Relaxed structures from a DFT study of Nb on Al's site in a stack of amorphous Al2O3 between Mo(110) electrodes with 6.2 more O per nm²

They can include metastable forms and reference structures, such as a clean host or a free molecule. Learned potentials proposed many of the starting structures, and made any amorphous part.

A periodic cell (Al65Mo80NbO113), relaxed in r2SCAN:
259
Lattice="10.3305 0 0 -0.961 10.8722 0 -0.2995 -0.2662 28.168" pbc="T T T"
Mo 1.662 2.406 0.004
Mo 9.428 2.927 0.02
Mo 6.556 3.788 0.021
Mo 8.844 5.785 0.029
Mo 6.94 1.077 0.111
Mo 4.305 1.633 0.101
Mo 1.111 5.238 0.098
Mo 3.478 9.88 0.053
Mo 0.879 10.566 0.098
Mo 3.623 7.209 0.187
Mo -0.402 9.52 2.125
Mo 7.323 10.125 2.13
Mo 2.998 0.665 2.208
Mo 0.347 1.348 2.248
Mo 8 1.97 2.215
Mo 5.371 2.676 2.248
Mo 2.736 3.389 2.16
Mo 0.064 4.029 2.244
Mo 7.751 4.739 2.188
Mo 5.124 5.398 2.242
Mo 2.489 6.093 2.213
Mo -0.169 6.835 2.222
Mo 7.507 7.475 2.171
Mo 4.899 8.124 2.195
Mo 2.207 8.829 2.278
Mo 4.676 10.781 2.25
Mo 9.463 0.315 4.421
Mo 1.543 2.345 4.446
Mo 3.95 4.394 4.439
Mo 1.301 5.087 4.437
Mo 8.967 5.76 4.443
Mo 6.346 6.441 4.415
Mo 1.053 7.806 4.398
Mo 8.721 8.493 4.439
Mo 6.866 0.984 4.469
Mo 4.187 1.667 4.462
Mo 9.229 3.053 4.451
Mo 6.592 3.693 4.459
Mo 3.707 7.12 4.457
Mo 6.102 9.158 4.464
Mo 3.477 9.827 4.46
Mo 0.799 10.504 4.454
Mo 7.759 4.709 6.635
Mo 2.507 6.058 6.636
Mo -0.372 9.491 6.614
Mo 3.01 0.625 6.711
Mo 0.333 1.318 6.681
Mo 8.039 1.96 6.717
Mo 5.422 2.651 6.668
Mo 2.739 3.355 6.658
Mo 0.088 4.012 6.678
Mo 5.136 5.383 6.654
Mo -0.151 6.76 6.651
Mo 7.535 7.484 6.66
Mo 4.931 8.085 6.712
Mo 2.289 8.792 6.669
Mo 7.315 10.165 6.77
Mo 4.7 10.799 6.776
Mo 8.982 5.779 8.695
Mo 1.088 7.841 8.743
Mo 4.19 1.617 8.847
Mo 4.059 4.237 8.816
Mo 9.589 0.204 8.909
Mo 1.575 2.272 8.865
Mo 9.259 3.147 8.866
Mo 6.697 3.583 8.896
Mo 1.421 5.057 8.857
Mo 6.345 6.225 8.862
Mo 8.817 8.404 8.932
Mo 3.556 9.69 8.936
Mo 0.829 10.424 8.888
Mo 3.693 7.098 9.024
Mo 6.074 8.935 8.987
Mo 6.825 1.015 9.102
O -0.28 4.786 10.149
O 2.609 1.034 10.171
O 2.371 3.785 10.21
O 4.643 5.712 10.221
O 1.988 6.646 10.209
O 7.21 7.713 10.17
O 4.992 0.354 10.258
O -0.023 2.071 10.28
O 6.959 10.482 10.256
O 4.502 8.507 10.516
O 6.55 4.299 10.94
Nb 0.099 6.687 10.99
Al 3.678 0.405 11.597
O 7.166 1.562 11.633
Al 2.706 3.308 11.836
Al 5.267 5.199 11.841
Al 7.49 7.367 11.879
Al 8.073 0.109 12
Al -0.109 2.231 12.049
O 3.957 2.103 12.146
Al 7.29 3.194 12.08
O 8.765 6.231 12.139
O 0.357 8.289 12.196
O 9.805 0.534 12.339
O 5.833 6.838 12.356
Al 4.541 8.193 12.407
O 7.98 9.002 12.401
O 1.244 10.53 12.389
O 8.987 3.432 12.526
Al -0.471 9.894 12.548
O 3.617 4.679 12.595
O 3.645 9.968 12.634
O 0.807 5.552 12.67
O 2.987 7.386 12.723
O 1.377 2.791 12.886
Al 1.956 8.904 12.866
O 6.012 3.886 13.307
Al 9.527 4.971 13.352
Al 2.402 5.837 13.356
Al 4.654 2.68 13.664
O 6.526 10.596 13.69
Al 7.73 9.385 14.145
Al 4.726 10.485 14.12
O 4.999 8.619 14.17
O 5.562 1.39 14.324
O 8.112 5.392 14.425
O -0.857 9.7 14.356
O 1.694 8.702 14.576
Al 1.695 3.267 14.749
O 0.033 4.128 14.802
O 3.341 2.54 14.86
Al 6.726 4.366 14.924
O 2.209 5.141 14.991
O 7.371 7.968 15.066
O 7.947 3.081 15.426
O -0.227 6.993 15.435
Al 0.13 8.763 15.517
Al 8.369 6.62 15.61
O 3.65 10.519 15.606
O 5.854 5.877 15.661
Al 5.579 7.733 15.65
Al 2.806 9.055 15.902
Al 4.648 1.523 15.98
O 5.523 3.409 16.1
Al 0.768 5.615 16.095
O 0.929 2.354 16.21
Al 9.568 3.206 16.239
O 3.868 7.736 16.358
O 1.346 9.312 16.846
Al 7.081 2.659 16.918
O 6.306 9.142 17.014
O 9.184 9.153 17.027
O 6.136 1.157 17.095
O -0.476 4.747 17.15
Al 5.544 4.98 17.238
O 8.065 6.682 17.333
O 1.684 6.421 17.434
O 3.447 1.414 17.473
O 8.74 2.153 17.583
Al 1.708 1.745 17.657
Al 7.749 8.378 17.701
O 7.092 4.258 17.806
Al 3.536 6.716 17.774
O 3.831 4.838 17.911
Al 5.66 10.528 17.901
O 5.396 6.657 18.12
Al 0.181 9.599 18.054
Al 8.649 5.264 18.491
O 1.129 0.364 18.626
O 4.149 9.936 18.581
Al 4.129 0.515 18.847
O 1.648 3.008 18.926
Al 1.1 6.839 19.07
Al 2.942 4.18 19.249
O 7.542 0.337 19.293
Al 8.461 1.957 19.318
O 2.929 7.597 19.272
O -0.553 6.381 19.49
O 7.547 8.218 19.499
O 0.3 8.567 19.451
Al 6.244 6.873 19.635
O 9.233 3.8 19.704
O 7.432 5.663 19.914
O 2.144 10.369 19.901
O 5.086 1.358 19.982
O 2.018 5.497 20.035
Al 0.416 3.074 20.193
Al 3.356 9.114 20.151
O 9.954 1.443 20.332
O 7.138 2.741 20.284
Al 9.152 7.882 20.385
Al 1.474 -0.105 20.469
O 3.778 3.52 20.651
Al 6.462 0.397 20.789
O 4.898 6.637 20.757
Al 7.718 4.3 20.938
Al 5.432 2.804 21.044
Al 3.13 6.556 20.975
O 4.742 9.642 21.145
O -0.862 9.828 21.287
O 2.587 8.107 21.68
Al 9.478 0.487 21.841
O 1.973 0.83 21.835
O 1.083 3.548 21.797
O 6.088 4.38 21.867
O 6.903 10.565 21.925
O 6.019 1.522 22.21
Al 2.872 3.793 22.213
O 9.065 7.534 22.179
O 8.853 4.708 22.281
O 3.421 5.485 22.418
Al 5.298 5.906 22.422
Al 5.861 9.182 22.445
O 8.896 2.11 22.458
O 6.263 7.476 22.663
Al -0.381 3.461 22.83
Al -0.997 9.15 23.126
Al 2.999 0.883 23.21
Al 7.358 1.92 23.231
O 3.665 2.578 23.218
Al 8.915 6.137 23.28
Al 2.204 8.538 23.343
O -0.149 0.122 23.489
O 2.836 10.171 23.657
O 0.505 8.564 23.871
O 5.342 9.205 24.154
O 7.092 3.292 24.304
O 0.03 5.775 24.273
O 5.144 5.879 24.313
O 7.924 8.976 24.323
O 0.137 3.015 24.408
O 7.603 6.13 24.434
Al 6.601 7.683 24.545
O 7.374 0.828 24.611
O 2.51 7.293 24.595
Al 0.48 1.255 24.74
O 2.207 1.302 24.757
O 2.567 4.307 24.863
Al 4.14 10.266 24.938
Al 3.49 5.851 25.035
Al 6.456 4.793 25.053
Al 3.543 2.658 25.159
Al 0.694 7.251 25.2
Al 7.544 10.498 25.233
O 4.846 1.133 25.277
Al 0.826 4.44 25.35
Al 6.303 2.136 25.495
O 5.125 3.562 25.741
O 9.914 0.424 25.994
O 1.197 5.953 26.443
O 6.598 7.716 26.44
O -0.348 8.071 26.461
O 4.157 9.445 26.487
O 4.075 5.875 26.746
O 0.382 3.455 26.848
O 7.055 4.963 26.801
O 7.327 2.284 26.937
O 6.79 10.382 26.903
O 2.999 2.608 26.955
Mo 8.407 7.895 27.878
Mo 5.905 6.336 27.956
Mo 5.706 8.905 27.969
Mo 9.409 0.229 28.073
Mo 3.861 4.212 28.123
Mo 0.721 7.499 28.16

A periodic cell (Al65Mo80NbO113), relaxed in r2SCAN:
259
Lattice="10.3305 0 0 -0.961 10.8722 0 -0.2995 -0.2662 28.168" pbc="T T T"
Mo 1.672 2.421 0.014
Mo 9.432 2.934 0.03
Mo 6.573 3.802 0.047
Mo 8.844 5.795 0.024
Mo 1.022 7.772 0
Mo 6.947 1.077 0.132
Mo 4.312 1.652 0.113
Mo 1.121 5.243 0.104
Mo 3.476 9.891 0.068
Mo 0.884 10.572 0.12
Mo 3.627 7.213 0.191
Mo -0.39 9.527 2.148
Mo 7.335 10.13 2.148
Mo 3.003 0.677 2.233
Mo 8.012 1.976 2.235
Mo 2.737 3.402 2.174
Mo 7.757 4.747 2.201
Mo 2.49 6.111 2.23
Mo -0.156 6.844 2.235
Mo 7.524 7.482 2.183
Mo 4.904 8.134 2.205
Mo 0.352 1.355 2.266
Mo 5.377 2.683 2.266
Mo 0.071 4.042 2.257
Mo 5.129 5.414 2.26
Mo 2.22 8.838 2.299
Mo 4.689 10.79 2.259
Mo 9.483 0.324 4.448
Mo 6.359 6.461 4.424
Mo 1.071 7.827 4.437
Mo 6.877 1.001 4.482
Mo 4.207 1.683 4.467
Mo 1.554 2.375 4.475
Mo 9.239 3.067 4.465
Mo 6.61 3.709 4.468
Mo 3.955 4.418 4.453
Mo 1.301 5.116 4.467
Mo 8.997 5.778 4.482
Mo 3.714 7.143 4.48
Mo 8.751 8.509 4.456
Mo 6.128 9.177 4.476
Mo 3.496 9.84 4.485
Mo 0.822 10.522 4.48
Mo 5.129 5.38 6.619
Mo 3.03 0.651 6.733
Mo 0.343 1.346 6.7
Mo 8.043 1.993 6.742
Mo 5.417 2.664 6.686
Mo 2.733 3.372 6.657
Mo 0.085 4.072 6.732
Mo 7.77 4.732 6.655
Mo 2.503 6.097 6.67
Mo -0.16 6.806 6.722
Mo 7.569 7.495 6.66
Mo 4.945 8.092 6.744
Mo 2.314 8.81 6.714
Mo -0.333 9.5 6.679
Mo 7.346 10.165 6.773
Mo 4.732 10.802 6.798
Mo 8.886 5.908 8.796
Mo 6.247 6.187 8.779
Mo 9.631 0.313 8.926
Mo 4.225 1.642 8.865
Mo 1.602 2.325 8.894
Mo 9.243 3.212 8.888
Mo 6.659 3.606 8.905
Mo 3.943 4.305 8.85
Mo 1.322 5.122 8.867
Mo 1.263 7.854 8.943
Mo 6.328 8.945 8.948
Mo 3.658 9.718 8.944
Mo 0.959 10.525 8.865
Mo 3.783 7.135 8.971
Mo 9.036 8.613 9.042
Mo 6.872 1.06 9.141
O 7.463 7.383 9.993
O 2.64 1.111 10.229
O 2.311 3.86 10.249
O -0.305 4.85 10.193
O 7.027 10.529 10.22
O 5.044 0.358 10.265
O -0.034 2.076 10.265
O 4.59 5.722 10.258
O 4.649 8.492 10.464
O 6.49 4.179 10.936
Nb 0.127 6.664 11.116
O 1.617 7.886 11.193
O 9.339 8.485 11.311
Al 3.73 0.353 11.581
O 7.141 1.517 11.6
Al 2.692 3.217 11.816
Al 5.279 5.15 11.835
Al 7.621 7.388 11.77
Al 7.981 0.037 12.03
Al -0.154 2.17 12.037
Al 7.261 3.137 12.107
O 9.771 0.444 12.245
O 3.934 2.022 12.197
O 8.801 6.169 12.22
O 1.281 10.265 12.232
O 6.006 6.686 12.314
O 6.963 8.967 12.333
Al 4.955 8.18 12.426
Al -0.454 9.886 12.356
O 8.972 3.386 12.533
O 3.646 4.545 12.642
O 3.762 9.947 12.631
O 0.904 5.623 12.723
Al 2.278 8.747 12.666
O 1.339 2.733 12.867
O 3.403 7.29 12.922
O 6.022 3.848 13.322
Al 9.523 4.923 13.389
Al 2.556 5.811 13.425
Al 4.606 2.713 13.68
O 7.56 -0.054 13.842
O 9.282 9.357 13.999
Al 7.378 9.25 14.104
Al 4.785 10.55 14.161
O 1.632 8.582 14.325
O 5.261 8.716 14.261
O 5.521 1.427 14.352
O 8.111 5.332 14.46
Al 1.671 3.229 14.75
O 0.031 4.091 14.795
O 3.298 2.506 14.878
Al 6.709 4.333 14.935
O 2.222 5.083 15.024
O 7.393 7.894 15.19
Al 0.037 8.692 15.299
O 7.924 3.042 15.438
O -0.223 6.918 15.396
O 3.584 10.484 15.539
Al 8.386 6.54 15.65
O 5.82 5.837 15.661
Al 2.73 8.998 15.71
Al 5.585 7.703 15.766
Al 4.605 1.502 15.976
O 5.491 3.384 16.118
Al 0.775 5.578 16.099
O 0.898 2.319 16.204
Al 9.541 3.17 16.247
O 3.805 7.72 16.285
O 1.253 9.299 16.601
Al 7.051 2.626 16.925
O 9.14 9.168 16.881
O 6.274 9.122 17.038
O 6.102 1.118 17.09
O -0.481 4.719 17.145
Al 5.52 4.95 17.232
O 1.664 6.415 17.426
O 8.099 6.653 17.371
O 3.434 1.392 17.471
Al 1.697 1.729 17.645
O 8.715 2.131 17.592
Al 7.761 8.368 17.638
Al 3.505 6.724 17.742
O 7.073 4.239 17.805
O 3.82 4.85 17.918
Al 0.161 9.579 17.896
Al 5.657 10.513 17.922
O 5.385 6.689 18.056
Al 8.652 5.247 18.514
O 1.113 0.321 18.552
O 4.154 9.924 18.606
Al 4.131 0.505 18.846
O 1.647 2.988 18.921
Al 1.08 6.836 19.06
Al 2.933 4.173 19.248
O 7.529 0.339 19.307
Al 8.45 1.955 19.328
O 2.914 7.596 19.254
O 0.266 8.561 19.312
O -0.552 6.365 19.537
O 7.55 8.221 19.452
Al 6.242 6.882 19.59
O 9.23 3.781 19.705
O 7.41 5.655 19.903
O 2.125 10.35 19.869
O 5.07 1.35 19.999
O 2.011 5.491 20.023
Al 3.348 9.109 20.148
Al 0.417 3.056 20.194
O 9.968 1.414 20.31
O 7.125 2.745 20.29
Al 1.446 -0.125 20.401
Al 9.147 7.911 20.363
O 3.773 3.52 20.648
O 4.899 6.641 20.723
Al 6.451 0.391 20.801
Al 7.697 4.305 20.945
Al 3.128 6.552 20.951
Al 5.421 2.798 21.058
O 4.722 9.646 21.164
O -0.865 9.785 21.238
O 2.572 8.097 21.664
Al 9.489 0.463 21.825
O 1.951 0.796 21.79
O 1.081 3.539 21.795
O 6.075 4.383 21.876
O 6.907 10.551 21.924
O 6.031 1.521 22.219
Al 2.869 3.797 22.212
O 9.047 7.528 22.169
O 8.845 4.696 22.28
O 8.912 2.09 22.443
O 3.423 5.491 22.4
Al 5.289 5.917 22.41
Al 5.851 9.185 22.455
O 6.246 7.479 22.661
Al -0.384 3.453 22.83
Al -1.008 9.126 23.125
Al 2.969 0.867 23.175
Al 7.378 1.909 23.234
O 3.654 2.556 23.191
Al 8.912 6.131 23.274
Al 2.196 8.525 23.333
O -0.129 0.094 23.463
O 2.82 10.163 23.652
O 0.497 8.541 23.863
O 5.332 9.207 24.165
O 7.126 3.287 24.305
O 0.024 5.763 24.273
O 5.143 5.895 24.314
O 7.913 8.966 24.329
O 0.132 3.001 24.409
O 7.599 6.126 24.428
Al 6.584 7.67 24.547
O 7.384 0.824 24.616
O 2.51 7.286 24.592
Al 0.474 1.235 24.73
O 2.202 1.292 24.738
O 2.565 4.299 24.841
Al 4.117 10.258 24.944
Al 6.454 4.783 25.039
Al 3.49 5.842 25.044
Al 3.547 2.644 25.143
Al 0.694 7.238 25.199
O 4.847 1.124 25.287
Al 0.826 4.429 25.347
Al 7.527 10.48 25.251
Al 6.306 2.136 25.49
O 5.121 3.559 25.68
O 9.907 0.411 25.987
O 1.205 5.944 26.44
O 6.593 7.714 26.448
O -0.335 8.068 26.465
O 4.151 9.446 26.501
O 7.042 4.96 26.8
O 4.076 5.863 26.756
O 7.312 2.286 26.949
O 0.38 3.458 26.855
O 6.787 10.38 26.922
O 3.005 2.614 26.951
Mo 8.408 7.891 27.882
Mo 5.903 6.331 27.964
Mo 5.705 8.903 27.982
Mo 9.416 0.235 28.081
Mo 3.862 4.208 28.151

A periodic cell (Al65Mo80NbO113), relaxed in r2SCAN:
259
Lattice="10.3305 0 0 -0.961 10.8722 0 -0.2995 -0.2662 28.168" pbc="T T T"
Mo 1.612 2.436 0.01
Mo 9.377 2.96 0.023
Mo 6.5 3.812 0.01
Mo 8.803 5.808 0.029
Mo 6.887 1.095 0.109
Mo 4.256 1.662 0.106
Mo 1.06 5.258 0.1
Mo 3.426 9.915 0.057
Mo 0.826 10.589 0.092
Mo 3.58 7.23 0.18
Mo -0.455 9.547 2.126
Mo 7.267 10.155 2.13
Mo 2.938 0.694 2.22
Mo 0.289 1.378 2.245
Mo 7.942 2.003 2.209
Mo 2.672 3.423 2.173
Mo 7.687 4.772 2.184
Mo 5.065 5.427 2.244
Mo 2.419 6.131 2.224
Mo -0.226 6.865 2.225
Mo 7.451 7.505 2.171
Mo 4.833 8.154 2.198
Mo 4.622 10.81 2.248
Mo 5.31 2.702 2.251
Mo -0.001 4.061 2.251
Mo 2.152 8.858 2.275
Mo 9.398 0.349 4.413
Mo 9.156 3.092 4.444
Mo 3.88 4.429 4.439
Mo 6.277 6.472 4.411
Mo 0.98 7.85 4.421
Mo 8.66 8.533 4.436
Mo 6.786 1.026 4.46
Mo 4.133 1.699 4.458
Mo 1.486 2.393 4.451
Mo 6.533 3.726 4.453
Mo 1.222 5.142 4.457
Mo 8.908 5.794 4.467
Mo 3.632 7.153 4.455
Mo 6.038 9.192 4.461
Mo 3.405 9.857 4.474
Mo 0.744 10.546 4.45
Mo 0.266 1.395 6.644
Mo 2.658 3.387 6.644
Mo 5.04 5.394 6.61
Mo 7.45 7.519 6.626
Mo -0.463 9.543 6.644
Mo 2.943 0.657 6.735
Mo 7.962 2.013 6.697
Mo 5.345 2.659 6.684
Mo 0.009 4.102 6.703
Mo 7.686 4.757 6.667
Mo 2.409 6.12 6.656
Mo -0.271 6.839 6.705
Mo 4.827 8.1 6.711
Mo 2.2 8.81 6.699
Mo 7.201 10.22 6.716
Mo 4.641 10.795 6.785
Mo 9.6 0.558 8.831
Mo 3.862 4.29 8.834
Mo 8.793 5.944 8.773
Mo 6.12 6.195 8.772
Mo 4.186 1.616 8.866
Mo 1.539 2.325 8.897
Mo 9.186 3.276 8.894
Mo 6.586 3.57 8.9
Mo 1.258 5.121 8.88
Mo 1.028 7.863 8.872
Mo 6.077 8.794 8.928
Mo 8.69 8.831 8.905
Mo 0.889 10.548 8.864
Mo 3.534 7.128 9.046
Mo 3.51 9.692 8.963
Mo 6.849 1.09 9.166
O 7.427 7.352 10.035
O -0.394 4.86 10.121
O 7.187 10.257 10.129
O 2.611 1.149 10.234
O 2.264 3.827 10.239
O 4.543 5.709 10.238
O 5 0.324 10.261
O -0.071 2.13 10.273
O 4.548 8.485 10.517
O -0.351 8.697 10.491
O 6.46 4.136 10.94
Nb 0.18 6.654 11.096
O 7.277 1.403 11.446
Al 3.718 0.313 11.601
Al 2.713 3.156 11.79
Al 5.232 5.109 11.809
Al 7.508 7.196 11.815
Al 8.18 -0.081 11.88
Al 7.277 3.032 12.046
Al -0.091 2.07 12.056
O 8.79 6.087 12.116
O 9.909 0.332 12.165
O 3.999 1.999 12.175
O 1.312 10.289 12.205
O 5.859 6.731 12.304
O 7.969 8.827 12.336
Al -0.395 9.575 12.293
Al 4.612 8.124 12.398
O 8.975 3.268 12.524
O 3.64 4.531 12.597
O 0.875 5.36 12.583
O 0.516 7.967 12.569
O 3.081 7.264 12.726
O 3.713 9.904 12.656
O 1.403 2.63 12.875
Al 2.063 8.797 12.928
O 6.067 3.79 13.308
Al 9.552 4.824 13.32
Al 2.44 5.721 13.336
O 6.614 10.532 13.594
Al 4.679 2.63 13.673
O 5.096 8.558 14.145
Al 7.811 9.299 14.074
Al 4.817 10.432 14.104
O -0.786 9.595 14.24
O 5.63 1.342 14.304
O 8.178 5.337 14.417
O 1.834 8.727 14.634
Al 1.722 3.166 14.739
O 0.065 4.008 14.75
O 3.381 2.466 14.872
Al 6.78 4.316 14.908
O 2.228 5.065 14.979
O 7.44 7.925 15.07
O 7.99 3.035 15.429
O -0.137 6.96 15.433
Al 0.213 8.743 15.458
O 5.897 5.828 15.642
Al 8.459 6.581 15.586
Al 5.646 7.686 15.638
O 3.781 10.48 15.632
Al 4.722 1.479 15.984
Al 2.892 9.057 15.981
O 5.567 3.366 16.099
Al 0.842 5.592 16.105
O 0.969 2.293 16.218
Al 9.617 3.157 16.227
O 3.94 7.706 16.366
Al 7.131 2.633 16.925
O 1.4 9.301 16.87
O 6.353 9.114 17.005
O 9.23 9.136 16.989
O 6.192 1.136 17.114
O -0.414 4.712 17.118
Al 5.593 4.943 17.224
O 8.128 6.647 17.309
O 1.75 6.397 17.437
O 3.494 1.373 17.471
O 8.789 2.129 17.587
Al 1.758 1.707 17.666
Al 7.803 8.346 17.661
O 7.142 4.234 17.802
Al 3.598 6.687 17.777
O 3.881 4.808 17.909
Al 5.712 10.495 17.901
Al 0.202 9.582 18.038
O 5.452 6.62 18.111
Al 8.703 5.243 18.474
O 1.165 0.337 18.64
O 4.195 9.908 18.579
Al 4.177 0.491 18.85
O 1.691 2.984 18.923
Al 1.153 6.835 19.064
Al 2.98 4.16 19.243
O 7.578 0.316 19.3
Al 8.494 1.935 19.316
O 2.975 7.581 19.27
O -0.502 6.379 19.464
O 7.59 8.202 19.468
O 0.335 8.577 19.463
Al 6.291 6.86 19.623
O 9.278 3.797 19.694
O 7.486 5.659 19.906
O 2.201 10.351 19.913
O 5.129 1.35 19.975
O 2.062 5.481 20.029
Al 0.451 3.049 20.184
Al 3.404 9.095 20.154
O -0.36 1.435 20.328
O 7.177 2.736 20.277
Al 9.178 7.864 20.373
Al 1.517 -0.177 20.466
O 3.815 3.505 20.65
O 4.94 6.632 20.747
Al 6.496 0.39 20.793
Al 7.761 4.294 20.927
Al 5.472 2.8 21.03
Al 3.17 6.542 20.968
O 4.772 9.64 21.156
O -0.849 9.809 21.292
O 2.617 8.088 21.679
Al 9.512 0.482 21.838
O 1.98 0.794 21.826
O 1.115 3.533 21.788
O 6.125 4.381 21.858
O 6.93 10.565 21.935
O 6.047 1.529 22.207
Al 2.901 3.782 22.203
O 9.07 7.518 22.171
O 8.884 4.7 22.279
O 3.456 5.472 22.412
Al 5.327 5.904 22.418
O 8.928 2.106 22.456
Al 5.883 9.192 22.464
O 6.267 7.482 22.677
Al -0.347 3.455 22.822
Al -0.996 9.141 23.122
Al 2.991 0.869 23.212
Al 7.387 1.932 23.226
O 3.66 2.564 23.226
Al 8.922 6.129 23.28
Al 2.208 8.524 23.335
O -0.134 0.112 23.492
O 2.833 10.159 23.66
O 0.507 8.553 23.863
O 5.352 9.22 24.172
O 7.11 3.301 24.303
O 0.033 5.776 24.279
O 5.153 5.89 24.319
O 7.923 8.972 24.323
O 0.152 3.011 24.408
O 7.61 6.127 24.437
O 7.39 0.845 24.607
O 2.51 7.287 24.596
Al 6.6 7.676 24.552
Al 0.476 1.246 24.747
O 2.206 1.29 24.765
O 2.563 4.314 24.866
Al 4.123 10.255 24.948
Al 6.455 4.791 25.049
Al 3.495 5.849 25.032
Al 3.534 2.658 25.16
Al 0.688 7.256 25.202
Al 7.528 10.493 25.233
O 4.846 1.121 25.29
Al 0.822 4.446 25.35
Al 6.3 2.137 25.475
O 5.12 3.558 25.711
O 9.899 0.419 26.001
O 6.575 7.728 26.448
O 1.18 5.968 26.457
O -0.374 8.08 26.452
O 4.115 9.428 26.495
O 0.338 3.48 26.848
O 7.015 4.983 26.806
O 4.051 5.881 26.753
O 7.285 2.302 26.945
O 6.749 10.399 26.897
O 2.965 2.633 26.956
Mo 8.37 7.916 27.875
Mo 5.865 6.353 27.964
Mo 5.666 8.924 27.971
Mo 9.361 0.252 28.074
Mo 3.792 4.239 28.159
Mo 0.674 7.523 28.161
